Relaxed surfaces of Sr4Ga8Ge15 (I-42m)

Miller indices refer to the conventional cell with roughly a = 10.6 Å, c = 10.6 Å. A slab's termination, or an adsorbate's site, needn't be the most stable one. Unless it was free, the lattice is the bulk crystal's, which may come from another functional.

A (321) slab (32 Ga, 60 Ge and 16 Sr atoms), relaxed in r2SCAN+rVV10 with the first 43 atoms held:
108
Lattice="9.1795 0 0 -3.0624 22.897 0 0 0 26.476" pbc="T T F"
Ga 4.593 1.227 11.156
Ge 4.588 18.4 11.151
Ge 4.983 15.944 11.527
Ge 2.153 18.129 11.721
Sr 3.361 5.039 11.814
Ge -0.877 11.264 11.79
Ge 0 4.907 11.86
Ga 6.718 4.891 11.865
Ga 1.532 10.628 11.857
Ga 4.585 22.083 11.862
Ge 2.178 8.237 12.062
Sr 4.933 12.372 12.093
Ge -0.906 13.746 12.288
Ga 0.827 20.079 12.419
Ge 5.976 20.086 12.401
Ge 2.176 22.118 12.474
Ga 0.805 2.709 12.621
Ge 5.956 2.695 12.626
Ga 4.586 8.588 12.564
Ge 1.529 14.311 12.568
Sr -1.187 17.17 12.724
Ge 8.048 1.298 13.11
Ga 0.828 6.669 13.366
Ge 5.977 6.685 13.376
Ge 2.182 16.488 13.648
Sr -0.991 22.665 13.64
Ge 1.923 12.15 13.793
Ge 7.649 10.223 13.984
Ga 4.592 15.946 13.989
Ge 8.044 7.767 14.36
Ge 2.184 3.087 14.623
Ge 5.214 9.951 14.554
Sr 3.359 19.758 14.647
Ga 4.593 2.451 14.69
Ga -1.534 13.906 14.695
Ga -2.463 19.611 14.698
Ge -0.002 19.627 14.693
Ge 5.239 0.06 14.895
Sr 7.994 4.195 14.926
Ge 2.155 5.568 15.121
Ge -0.143 11.908 15.234
Ga 3.888 11.902 15.252
Ge 5.237 13.941 15.307
Ga 7.008 0.073 7.118
Ge 7.965 6.385 7.933
Ge -1.079 9.09 7.891
Ge 4.681 3.725 8.048
Ge 2.687 1.101 8.133
Sr 5.229 16.245 8.361
Ge 5.17 1.242 8.638
Ga 1.18 9.261 8.741
Ge 6.28 13.071 8.771
Ge 4.855 19.435 8.757
Ge 2.336 3.506 9.031
Ge -0.91 16.538 9.045
Ga 3.912 12.952 9.12
Sr 0.359 12.837 9.331
Ga 0.622 5.342 9.435
Ge 6.109 5.397 9.426
Ga -2.017 18.72 9.443
Ge 5.092 22.023 9.353
Ga 4.611 7.296 9.535
Ga 7.019 10.751 9.539
Sr 2.074 21.05 9.564
Ge 2.194 7.241 9.675
Ge 2.895 10.825 9.716
Ge -1.668 22.487 9.736
Sr 7.878 2.49 9.959
Ga 1.242 16.592 10.075
Ge 4.989 9.575 10.264
Ga 7.011 14.812 10.449
Ge 2.943 14.816 10.45
Ge 2.195 1.724 10.853
Ge -1.121 20.4 10.948
Sr 7.974 7.897 11.007
Sr 1.941 9.097 15.158
Ge 4.593 6.141 15.436
Ga 7.622 0.454 15.461
Ge 6.069 17.317 15.477
Ga 0.901 17.497 15.494
Ge -1.01 15.984 16.076
Ge 5.86 21.36 16.249
Ga 0.815 21.376 16.294
Sr 2.248 14.695 16.406
Ge 5.159 8.338 16.543
Ge 4.856 3.995 16.734
Ge 1.548 2.03 16.931
Ga 7.616 7.777 16.863
Sr 6.506 11.155 17.225
Ge 8.282 1.99 17.313
Ge -1.278 22.441 17.401
Ge 2.354 18.036 17.477
Ga 4.715 17.252 17.562
Ga 1.651 5.584 17.654
Ga 0.649 11.889 17.682
Ge 3.285 12.029 17.747
Ga -1.207 14.048 17.739
Sr -1.208 19.207 17.667
Ge 5.315 14.447 17.811
Sr 4.857 1.064 17.929
Ge 4.415 19.827 17.891
Ga 6.948 3.866 18.023
Ge 8.406 5.715 17.97
Ge 0 9.425 18.066
Ga 3.602 9.574 18.115
Ge 2.973 3.585 18.417
Ge 1.998 20.35 18.45
Ge 1.837 8.004 18.494

A (103) slab (32 Ga, 60 Ge and 16 Sr atoms), relaxed in r2SCAN+rVV10 with the first 38 atoms held:
108
Lattice="10.6 0 0 5.3 16.7599 0 0 0 28.6035" pbc="T T F"
Ge 6.843 3.933 11.953
Ga 1.414 1.556 12.162
Ga 5.3 5.87 12.237
Ge 5.3 14.245 12.239
Sr 12.484 12.27 12.269
Ge 3.757 2.211 12.526
Ge 4.394 9.721 12.563
Ge 11.507 7.194 12.725
Ge 11.506 15.459 13.017
Ge 10.6 3.351 13.076
Ge 6.206 8.003 13.136
Ge 6.207 16.268 13.427
Ge 3.757 4.491 13.626
Ge 9.694 13.741 13.59
Ga 5.3 0.832 13.916
Ge 10.6 9.217 13.914
Sr 7.184 11.193 13.884
Ga 12.014 5.147 13.991
Ge 6.843 2.769 14.2
Sr 8.716 5.788 14.429
Ge 4.393 13.34 14.403
Ga 3.886 10.943 14.62
Ga 7.955 15.083 14.752
Ga 13.245 15.083 14.752
Ga 9.186 2.463 14.885
Ge 9.693 0.066 15.101
Sr 3.416 7.618 15.075
Ge 12.143 10.637 15.304
Ga 6.714 8.26 15.514
Sr 1.884 2.214 15.62
Ge 5.3 4.189 15.59
Ga 10.6 12.574 15.589
Ge 9.057 8.915 15.878
Ge 9.694 16.425 15.915
Ge 6.207 13.898 16.077
Ge 11.506 5.403 16.369
Ge 5.3 10.055 16.428
Ge 11.506 14.707 16.487
Ge 4.82 0.329 7.504
Ge 4.003 5.75 7.948
Ga 12.437 6.561 8.226
Sr 3.594 9.386 8.154
Ga 9.084 14.998 8.241
Ge 6.911 13.904 8.379
Ga 3.332 1.786 8.768
Ge 10.201 3.526 8.823
Ge 10.243 7.524 8.763
Sr 8.539 10.85 8.87
Ga 8.411 1.969 8.976
Sr 7.148 5.788 9.148
Ga 12.035 11.695 9.097
Ga 5.628 15.811 9.154
Ge 14.332 12.284 9.322
Ge 6.28 8.741 9.423
Ge 6.351 0.659 9.474
Ge 0.943 1.439 9.645
Ge 10.566 13.546 9.619
Ge 11.409 9.433 9.981
Ge 4.367 7.015 10.153
Ge 14.366 14.558 10.267
Ge 5.175 2.638 10.486
Ga 5.394 10.861 10.568
Ga 12.048 15.246 10.606
Sr 2.161 4.487 10.709
Ge 6.869 12.91 10.782
Ge 9.678 6.639 11.068
Ga 9.232 4.136 11.154
Sr 8.765 15.856 11.322
Ga 7.889 8.415 11.372
Ga 13.247 8.383 11.39
Ga 9.229 12.572 11.498
Ge 9.697 10.137 11.768
Sr 8.687 0.709 12.07
Ge 6.207 6.217 16.775
Ge 9.649 3.741 16.921
Ge 9.072 11.22 17.048
Sr 7.098 1.107 17.135
Ge 5.329 15.943 17.188
Ga 10.476 7.441 17.317
Sr 14.124 12.838 17.31
Ge 12.029 9.391 17.433
Ga 6.656 11.862 17.502
Ge 4.39 3.206 17.804
Ga 2.718 5.167 18.059
Ga 3.917 0.761 18.161
Ga 7.958 5.097 18.161
Ga 3.802 9.299 18.235
Sr 8.729 14.307 18.26
Ge 4.533 6.873 18.525
Ge 1.5 0.542 18.669
Sr 7.491 8.872 18.834
Ga 10.492 2.44 18.863
Ge 10.459 10.545 19.076
Ga 11.933 14.802 19.099
Ge 14.308 15.688 19.072
Ge 6.376 3.613 19.379
Ge 11.204 4.748 19.366
Ge 9.48 6.542 19.541
Ge 12.087 12.319 19.581
Ge 5.995 11.749 19.999
Sr 12.195 7.93 20.087
Ge 3.519 11.051 20.056
Ge 4.388 4.894 20.176
Ga 5.444 14.048 20.204
Ge 10.249 16.346 20.168
Ge 9.003 1.115 20.293
Ga 6.544 1.363 20.412
Ge 5.726 16.427 20.845
